Relaxed crystal structures

PtBeSi (C2221), relaxed in r2SCAN:
{"group": "C222_1", "cell": {"a": 5.04, "b": 6.492, "c": 4.911}, "sites": [["Pt", "4a", 0.1881, 0, 0], ["Be", "4b", 0, 0.2921, 0.25], ["Si", "4b", 0, 0.7086, 0.25]]}

Pt2BeGa2Si (P-4m2), relaxed in r2SCAN:
{"group": "P-4m2", "cell": {"a": 3.983, "c": 5.991}, "sites": [["Pt", "2g", 0, 0.5, 0.2232], ["Be", "1a", 0, 0, 0], ["Si", "1b", 0.5, 0.5, 0], ["Ga", "1c", 0.5, 0.5, 0.5], ["Ga", "1d", 0, 0, 0.5]]}

Pt2BeGa2Si (R3m), relaxed in r2SCAN:
{"group": "R3m", "cell": {"a": 4.023, "c": 20.417}, "sites": [["Pt", "3a", 0, 0, 0], ["Pt", "3a", 0, 0, 0.4872], ["Si", "3a", 0, 0, 0.1154], ["Be", "3a", 0, 0, 0.372], ["Ga", "3a", 0, 0, 0.6193], ["Ga", "3a", 0, 0, 0.8725]]}

PtBeGe (C2221), relaxed in r2SCAN:
{"group": "C222_1", "cell": {"a": 5.186, "b": 6.673, "c": 5.017}, "sites": [["Pt", "4a", 0.1897, 0, 0], ["Be", "4b", 0, 0.2854, 0.25], ["Ge", "4b", 0, 0.7103, 0.25]]}
